Relaxed structures: amorphous La47Hf30Al23 oxynitride with 50% N

A learned potential made each cell by melting and quenching, and DFT then relaxed it at 0 K.

A cell of the glass, with its volume free (Al10Hf13La21N29O29), relaxed in r2SCAN+rVV10:
102
Lattice="11.6601 0 0 0 11.6601 0 0 0 11.6601" pbc="T T T"
Al 3.405 10.402 0.227
N 10.571 11.567 0.157
N 6.63 7.563 0.372
La 10.989 4.239 0.485
O 6.59 1.96 0.583
La 7.002 4.266 0.615
N 3.325 7.229 0.602
N 4.024 0.509 0.655
Hf 3.376 4.965 0.68
O 9.018 5.681 0.715
Hf 2.295 1.776 0.932
Al 5.066 7.122 1.223
N 6.986 10.855 1.275
Al 5.811 0.621 1.462
La 8.989 1.29 1.493
La 0.504 10.423 1.638
N 5.139 5.278 1.684
N 2.53 3.552 1.907
La 9.888 7.464 1.856
O 3.027 9.813 1.91
N 0.895 7.536 2.046
O 10.203 3.178 2.328
Al 2.811 8.079 2.351
N 1.493 0.888 2.599
O 4.716 7.904 2.855
O 7.43 4.032 2.984
N 5.681 0.887 3.266
O 8.289 8.033 3.406
La 6.698 6.296 3.542
La 3.677 11.448 3.505
O 9.158 0.105 3.639
La 5.261 3.098 3.57
La 7.299 10.373 3.721
Hf 1.624 3.097 3.778
O 10.46 6.294 3.786
O 11.583 10.546 4.036
Hf 0.788 6.736 4.093
Al 0.703 0.488 4.274
N 2.335 8.129 4.288
La 9.369 3.989 4.426
N 0.024 2.117 4.802
N 1.394 4.904 4.814
N 3.209 2.576 4.852
O 5.214 9.965 4.924
Al 10.062 10.903 4.914
Hf 4.216 8.145 4.99
Hf 9.434 7.527 5.272
O 2.086 11.481 5.256
N 8.127 5.967 5.369
N 5.165 6.43 5.41
N 9 9.529 5.435
O 11.536 7.563 5.789
O 5.832 3.301 5.887
La 3.682 4.778 6.211
La 1.322 9.476 6.19
Al 0.662 4.378 6.468
N 10.846 11.541 6.484
Hf 10.773 1.967 6.625
N 8.757 2.368 6.563
O 6.903 11.485 6.592
O 10.611 4.302 6.689
Hf 6.864 1.874 6.827
La 2.767 1.316 6.941
N 3.625 8.92 6.887
Hf 5.254 10.257 6.973
La 6.882 6.48 7.172
O 0.985 2.802 7.378
O 9.105 7.571 7.496
O 1.515 5.403 7.631
La 8.623 9.95 7.662
O 6.324 8.872 7.879
O 4.541 0.129 8.058
O 3.757 3.187 8.117
Al 11.443 11.41 8.183
O 4.725 5.801 8.263
La 11.38 6.885 8.305
O 1.547 11.077 8.29
N 6.597 2.406 8.799
O 10.828 1.254 8.897
N 11.023 9.803 8.922
La 9.012 3.461 8.993
La 3.956 7.901 9.093
Hf 5.328 4.08 9.153
N 1.666 7.958 9.377
La 1.86 3.82 9.484
Al 1.225 9.757 9.54
O 7.162 5.092 9.56
O 10.304 5.362 9.674
La 5.283 0.943 10.137
N 8.207 9.422 10.214
La 8.522 6.894 10.392
Al 10.995 1.416 10.735
O 4.759 9.924 10.746
Hf 10.111 9.874 10.725
N 4.227 3.845 10.82
N 0.983 2.226 11.095
N 9.64 2.659 11.119
O 1.469 5.47 11.233
N 1.733 9.989 11.269
N 10.823 8.105 11.394
Hf 1.317 7.515 11.514
Hf 6.634 9.503 11.494

A cell of the glass, with its volume free (Al10Hf13La20N28O29), relaxed in r2SCAN+rVV10:
100
Lattice="11.6036 0 0 0 11.6036 0 0 0 11.6036" pbc="T T T"
Hf 1.835 6.419 0.132
La 2.519 2.588 0.267
N 7.872 6.373 0.261
O 11.567 2.274 0.66
Hf 11.19 4.42 0.719
N 0.05 6.513 1.084
La 6.199 2.534 1.195
N 8.559 1.734 1.276
O 8.758 8.727 1.363
Hf 2.541 10.803 1.528
O 10.515 11.362 1.491
O 4.544 0.076 1.578
O 3.06 6.151 1.706
Hf 5.496 9.817 1.692
Al 7.793 7.274 1.919
O 4.074 3.085 2.01
O 6.033 7.698 2.043
N 3.582 9.051 2.006
O 2.116 1.128 2.238
Hf 10.386 1.664 2.193
O 6.895 4.347 2.393
N 10.607 3.9 2.65
Hf 4.211 7.324 2.832
La 10.569 9.306 2.852
O 1.145 10.212 2.867
Hf 4.035 1.385 3.242
Hf 8.714 4.616 3.198
O 6.671 10.281 3.227
La 1.102 5.677 3.307
N 8.439 6.62 3.597
N 5.89 1.866 3.797
La 5.313 4.21 4.117
O 0.441 7.678 4.143
La 7.763 0.644 4.216
N 10.46 1.298 4.373
O 4.596 8.725 4.543
O 9.349 10.219 4.515
O 3.415 11.489 4.534
La 1.309 1.01 4.632
N 3.574 6.217 4.554
O 3.315 2.701 4.721
La 2.22 9.305 4.719
Al 6.145 9.647 4.835
N 8.545 3.653 4.938
Al 7.647 6.724 5.335
N 0.138 4.856 5.39
Al 10.347 11.325 5.435
Hf 10.571 3.139 5.598
N 0.447 10.637 5.748
N 6.764 8.23 5.82
N 6.539 11.111 5.9
N 6.181 5.443 6.008
La 10.926 6.928 6.045
Hf 4.91 7.175 6.035
La 2.373 4.303 6.266
La 5.015 1.098 6.447
N 0.911 2.351 6.664
N 8.84 6.234 6.664
Hf 7.864 4.184 6.798
N 9.704 11.365 7.228
N 9.66 3.113 7.476
La 7.787 9.736 7.477
Al 11.403 10.442 7.472
N 6.86 2.492 7.579
N 3.838 7.788 7.665
O 3.506 2.97 7.861
O 0.219 8.686 7.854
O 1.509 5.874 8.013
Hf 2.07 1.443 8.134
N 3.704 0.072 8.221
Hf 8.596 1.342 8.195
Al 8.703 6.628 8.425
O 0.836 11.318 8.58
Al 3.072 6.62 8.844
Al 0.538 7.204 8.793
O 10.536 6.446 8.917
La 11.395 3.912 8.952
La 2.524 9.711 8.981
La 5.385 3.782 9.146
O 7.666 5.291 9.063
O 7.325 11.553 9.186
N 8.099 8.106 9.296
O 1.232 2.171 9.74
O 4.311 5.792 9.782
O 9.48 1.414 10.045
N 1.845 7.549 10.008
La 5.036 0.074 10.184
La 6.213 7.531 10.487
O 10.3 9.898 10.63
La 0.06 0.196 10.845
O 4.677 2.27 10.807
Al 8.13 4.947 10.774
O 7.316 3.348 10.863
N 9.805 4.197 10.89
La 9.919 7.683 11.119
N 2.319 11.007 11.15
Al 8.934 2.574 11.251
N 1.366 4.554 11.253
N 6.129 9.834 11.392
La 8.423 10.822 11.423

A cell of the glass, with its volume free (Al10Hf13La21N29O29), relaxed in r2SCAN+rVV10:
102
Lattice="11.6724 0 0 0 11.6724 0 0 0 11.6724" pbc="T T T"
O 7.308 3.644 0.469
N 8.967 7.873 0.571
La 4.792 10.456 0.672
O 2.41 0.072 0.761
N 7.959 1.009 0.797
Hf 5.729 4.959 0.791
Hf 10.649 9.462 0.883
La 0.312 1.419 1.042
O 3.817 5.694 0.955
La 1.859 7.319 1.296
N 9.941 4.749 1.369
Hf 8.887 2.946 1.488
N 0.895 9.465 1.565
N 5.229 1.437 1.7
Al 9.642 6.49 1.811
N 2.04 3.037 1.912
Al 7.999 8.528 2.23
N 6.424 9.521 2.253
Al 1.97 10.682 2.33
Hf 3.274 1.444 2.51
La 7.773 11.516 2.706
N 5.839 4.484 2.785
N 11.183 6.911 2.795
N 9.495 9.623 2.778
O 8.228 6.887 2.852
N 3.681 10.798 2.92
O 10.145 2.05 3.036
O 1.217 0.415 3.107
Al 5.773 2.633 3.086
La 11.581 4.435 3.338
O 7.54 2.405 3.435
La 3.646 4.867 3.589
Al 10.483 8.329 3.777
Hf 5.024 9.543 3.907
N 3.414 7.735 3.984
N 4.191 2.393 4.102
Al 9.025 2.449 4.449
La 7.22 5.559 4.409
O 6.073 11.307 4.508
O 9.517 4.121 4.775
N 1.503 5.269 4.763
Hf 1.613 7.325 4.837
La 11.235 11.567 4.758
N 0.244 8.973 4.875
N 6.272 8.18 5.05
O 9.409 7.985 5.333
N 8.961 1.05 5.637
La 3.867 0.813 5.795
N 4.824 5.566 5.871
O 1.392 0.406 6.04
O 4.029 9.949 5.986
Hf 7.389 11.453 5.972
Hf 4.394 7.622 6.069
Al 10.72 8.705 6.261
Hf 7.487 8.022 6.606
N 7.77 5.98 6.759
N 2.356 7.48 6.755
O 10.773 10.369 6.796
La 10.108 5.348 6.878
La 1.804 9.916 6.888
La 2.686 4.668 7.008
O 7.922 9.959 7.222
N 6.427 0.856 7.31
Al 6.025 5.753 7.294
N 3.074 2.3 7.648
O 10.961 7.723 7.671
O 9.01 3.593 7.816
O 0.485 4.549 7.814
N 5.687 7.656 7.805
Hf 8.475 1.765 7.945
La 0.828 1.767 8.305
O 5.79 4.664 8.616
O 10.068 0.934 8.797
La 5.107 2.41 8.77
O 1.152 11.097 8.8
La 10.122 10.006 8.988
La 6.307 10.403 9.003
La 0.829 6.611 9.171
O 2.904 5.533 9.356
O 8.514 8.048 9.615
N 7.551 2.102 9.739
La 7.884 4.578 9.831
O 8.213 10.887 9.929
N 10.176 5.625 9.973
La 4.607 7.024 9.971
O 5.235 0.4 10.501
O 0.818 2.844 10.562
Al 9.862 7.352 10.573
N 11.372 8.427 10.705
Hf 9.171 0.831 10.814
La 1.536 10.215 10.835
O 6.06 9.019 10.853
O 5.021 3.487 11.118
Al 7.431 7.903 11.051
N 6.569 6.295 11.211
O 3.108 8.539 11.204
Hf 11.036 4.36 11.279
La 2.693 3.94 11.351
N 10.715 11.215 11.526
Hf 6.26 1.819 11.628
N 10.078 2.523 11.598
O 0.97 5.572 11.619

A cell of the glass, with its volume free (Al10Hf13La21N29O29), relaxed in r2SCAN+rVV10:
102
Lattice="11.664 0 0 0 11.664 0 0 0 11.664" pbc="T T T"
La 0.257 7.536 0.057
O 10.779 9.536 0.083
O 5.807 4.855 0.183
N 0.64 2.484 0.276
Al 4.23 4.157 0.323
O 3.12 5.565 0.441
N 0.275 5.249 1.098
Hf 10.608 3.732 1.239
La 8.014 8.597 1.189
Hf 3.445 10.939 1.229
O 7.94 10.872 1.216
O 4.056 9.128 1.293
O 6.063 7.424 1.537
La 10.615 11.216 1.623
O 3.449 3.267 1.689
O 1.723 7.733 1.876
N 1.516 11.081 2.001
O 7.406 1.84 2.147
La 6.962 5.389 2.252
N 4.673 0.406 2.412
La 1.724 1.768 2.522
O 9.266 4.631 2.479
La 2.379 5.621 2.812
O 11.074 2.581 2.965
O 8.158 7.25 3.143
N 10.94 9.067 3.127
Hf 1.313 9.171 3.135
Hf 7.335 11.461 3.058
La 5.363 2.655 3.198
N 4.796 5.465 3.407
La 4.604 8.143 3.382
La 10.401 6.566 3.469
N 9.267 11.391 3.736
N 6.263 9.931 3.99
La 8.862 2.177 4.132
N 0.464 5.236 4.245
N 3.193 10.045 4.275
Hf 4.663 11.467 4.316
Al 11.467 3.607 4.544
Al 10.351 10.117 4.576
N 1.818 7.743 4.714
N 6.636 1.033 4.78
O 1.074 2.438 4.93
N 3.805 1.739 4.952
N 6.939 4.079 4.959
La 7.397 8.068 5.169
Hf 4.955 5.229 5.439
O 0.281 10.325 5.518
Al 1.406 6.132 5.58
Al 2.577 3.021 5.658
N 10.02 3.623 5.651
N 2.858 4.883 5.758
O 9.033 6.383 5.774
N 5.31 7.152 5.84
O 9.285 9.38 5.81
Hf 2.151 9.45 5.925
Al 8.517 4.701 5.96
La 7.634 11.21 6.541
Hf 6.482 2.754 6.573
N 9.406 0.94 6.679
Al 3.653 1.072 6.744
La 0.323 0.85 6.958
O 2.717 11.238 7.034
O 0.554 6.513 7.116
Al 9.569 2.649 7.215
O 5.346 1.037 7.342
N 2.514 2.332 7.424
N 5.223 4.064 7.372
La 10.127 7.91 7.383
N 8.09 3.711 7.588
N 2.85 8.464 7.638
Hf 4.836 7.909 7.656
N 6.169 9.386 7.79
La 2.994 4.405 8.267
O 10.876 2.74 8.463
O 8.575 6.476 8.819
Hf 1.507 7.315 8.785
O 4.812 6.493 9.106
N 0.059 8.645 9.129
N 8.852 9.399 9.118
N 0.302 0.051 9.195
La 6.6 4.784 9.305
La 10.258 4.856 9.425
Al 6.989 9.806 9.387
La 2.228 10.353 9.363
La 4.787 1.305 9.644
N 1.005 5.458 9.823
Hf 10.501 10.338 9.938
Al 8.471 7.771 9.995
O 6.592 11.409 10.01
O 6.407 2.648 10.16
Hf 11.163 1.758 10.343
O 3.479 3.471 10.523
O 2.414 8.161 10.482
O 6.869 8.38 10.582
O 3.494 11.48 10.984
N 9.935 0.371 11.065
N 9.717 3.34 11.066
Hf 1.568 4.331 11.412
O 9.342 7.151 11.402
La 4.558 7.405 11.38
La 7.824 1.298 11.459

A cell of the glass, with its volume free (Al10Hf14La19N29O28), relaxed in r2SCAN+rVV10:
100
Lattice="11.4866 0 0 0 11.4866 0 0 0 11.4866" pbc="T T T"
Hf 4.098 0.03 0.157
Hf 7.519 10.841 0.223
La 3.146 4.075 0.341
O 4.403 2.005 0.41
La 8.509 2.711 0.528
Al 2.116 9.628 0.526
N 6.822 6.95 0.659
N 9.283 5.155 0.776
N 9.094 0.5 1.1
N 2.227 11.32 1.213
Hf 8.918 7.483 1.293
N 5.684 11.065 1.309
N 2.077 5.736 1.653
O 4.276 7.924 1.728
N 8.15 9.472 1.688
N 1.494 8.724 1.923
La 11.343 4.668 2.176
Al 2.674 7.366 2.227
La 6.504 5.38 2.401
O 4.534 4.056 2.46
O 7.372 3.206 2.607
N 10.517 6.968 2.586
La 5.359 1.816 2.658
Al 1.479 10.63 2.83
La 6.239 9.036 2.944
Hf 9.237 11.11 2.959
N 11.084 10.262 3.262
Hf 0.226 8.275 3.52
O 3.277 1.539 3.945
N 9.477 1.458 3.948
N 7.79 7.071 3.98
O 2.102 7.26 4.035
O 1.239 3.768 4.145
La 3.264 5.093 4.1
Al 9.529 6.459 4.139
O 5.02 6.816 4.075
N 9.85 4.668 4.381
O 7.712 10.468 4.405
Hf 8.275 3.019 4.485
O 4.948 10.419 4.506
N 2.17 10.409 4.553
Al 3.558 0.053 4.866
N 6.578 1.747 4.931
Al 2.174 2.447 5.052
O 10.547 7.575 5.21
La 3.561 8.475 5.43
N 6.758 4.415 5.549
Hf 6.448 6.4 5.489
Al 10.237 1.285 5.599
Hf 11.227 3.743 5.656
Hf 6.305 11.406 5.715
N 0.608 1.734 5.808
N 3.433 3.546 5.99
La 8.787 9.122 6.064
Hf 5.422 2.873 6.243
N 4.382 0.734 6.451
N 9.496 2.786 6.515
La 0.655 10.684 6.453
O 9.89 11.327 6.509
N 4.602 6.598 6.818
O 1.72 8.541 6.839
O 0.675 4.658 7.148
N 7.419 7.28 7.138
La 0.066 6.954 7.453
N 7.142 10.829 7.487
La 8.105 4.465 7.689
O 10.339 8.854 7.81
O 4.727 9.31 7.79
La 3.187 5.001 8.004
N 6.318 2.926 8.112
Hf 3.36 1.134 8.203
Hf 5.672 7.557 8.205
O 1.943 11.248 8.313
La 8.678 0.956 8.499
Al 5.797 10.496 8.739
La 2.615 8.991 8.952
O 1.788 6.75 9.15
N 3.412 2.966 9.296
La 0.122 3.245 9.339
O 10.576 5.818 9.391
La 8.667 8.413 9.418
N 4.696 0.349 9.529
O 10.812 1.176 9.678
O 7.815 5.897 9.669
O 9.207 3.535 9.778
Hf 5.517 2.433 9.955
N 4.937 6.634 9.973
N 6.386 9.321 10.09
O 8.893 10.65 10.099
Al 9.291 5.229 10.45
O 7.139 1.325 10.631
Al 6.427 5.746 10.731
O 1.056 9.25 10.659
O 3.635 9.478 11.1
O 6.08 4.078 11.169
La 0.478 6.913 11.199
N 9.975 8.074 11.243
La 10.872 10.94 11.183
O 0.795 3.89 11.397
Hf 5.262 8.129 11.365

A cell of the glass, with its volume free (Al10Hf13La21N29O29), relaxed in r2SCAN+rVV10:
102
Lattice="11.6146 0 0 0 11.6146 0 0 0 11.6146" pbc="T T T"
O 3.922 2.333 0.368
La 0.857 2.402 0.506
O 10.379 3.662 0.527
La 3.526 4.582 0.624
La 1.145 7.588 0.662
O 3.517 7.591 0.714
N 10.181 6.588 0.774
N 6.115 9.141 0.754
O 3.516 10.507 0.806
O 6.972 1.944 0.927
N 0.619 0.201 1.082
O 5.55 5.563 1.119
Al 4.366 8.989 1.409
N 1.225 4.85 1.511
Al 10.967 5.078 1.489
La 5.188 0.64 1.619
Al 2.064 11.018 1.866
La 8.619 3.083 2.053
N 8.814 9.035 2.067
O 9.181 0.73 2.207
N 1.439 9.354 2.368
La 10.641 10.43 2.409
O 2.935 0.794 2.616
Hf 6.908 9.343 2.607
Hf 5.841 5.611 3.076
O 4.635 9.149 3.161
N 10.553 4.737 3.323
La 9.216 7.004 3.285
N 6.705 11.389 3.31
N 4.367 3.704 3.427
Al 0.865 4.575 3.386
N 6.814 7.4 3.482
N 7.458 4.544 3.712
Al 3.176 2.098 3.779
Al 8.366 0.552 3.913
La 2.5 8.334 4.132
O 8.952 2.285 4.292
N 1.74 3.139 4.273
N 1.643 6.01 4.334
O 11.012 8.288 4.338
O 4.425 6.4 4.466
O 9.777 11.164 4.682
Hf 3.183 4.729 4.886
O 4.207 1.115 4.992
La 6.075 2.835 4.981
Hf 9.073 4.246 5.15
La 11.354 1.581 5.203
Hf 5.719 8.017 5.17
Hf 5.889 11.066 5.32
O 1.07 11.214 5.293
N 7.337 0.741 5.748
Hf 11.466 9.638 5.698
O 9.165 6.176 5.832
O 4.165 9.229 5.808
N 7.106 9.459 5.763
La 0.023 6.365 5.911
O 10.956 3.891 5.994
O 4.471 4.184 6.385
O 7.694 3.67 6.583
Hf 8.842 11.07 6.646
N 1.231 8.472 6.682
La 2.874 0.056 6.785
O 5.924 7.035 6.891
N 9.877 1.125 7.131
Al 0.605 3.672 7.216
N 10.082 9.439 7.151
N 1.262 1.962 7.338
N 1.785 5.104 7.432
O 5.242 11.42 7.361
La 8.251 7.928 7.527
La 3.458 7.558 7.656
La 7.141 1.676 8.009
La 6.447 5.073 8.069
Hf 3.532 4.122 8.297
O 7.815 11.053 8.455
Hf 10.432 2.055 8.816
N 5.215 2.917 8.772
N 11.173 4.011 8.815
La 0.04 8.485 8.862
Hf 5.904 10.334 8.981
Al 1.59 1.754 9.148
N 4.3 5.781 9.113
Al 1.118 4.913 9.314
O 9.721 7.399 9.319
N 4.15 9.122 9.3
N 2.915 0.489 9.364
O 7.015 8.688 9.482
O 8.702 2.216 9.795
N 2.261 3.427 9.905
O 7.426 5.871 9.949
N 0.085 1.103 10.08
Hf 4.415 1.689 10.143
O 0.915 6.465 10.069
La 9.646 5.246 10.319
N 5.776 0.182 10.424
Hf 3.012 10.348 10.415
N 1.134 9.675 10.568
La 5.522 7.229 10.761
Al 0.059 11.135 11.068
La 8.168 0.479 11.313
O 10.033 10.421 11.297
La 8.719 8.441 11.401
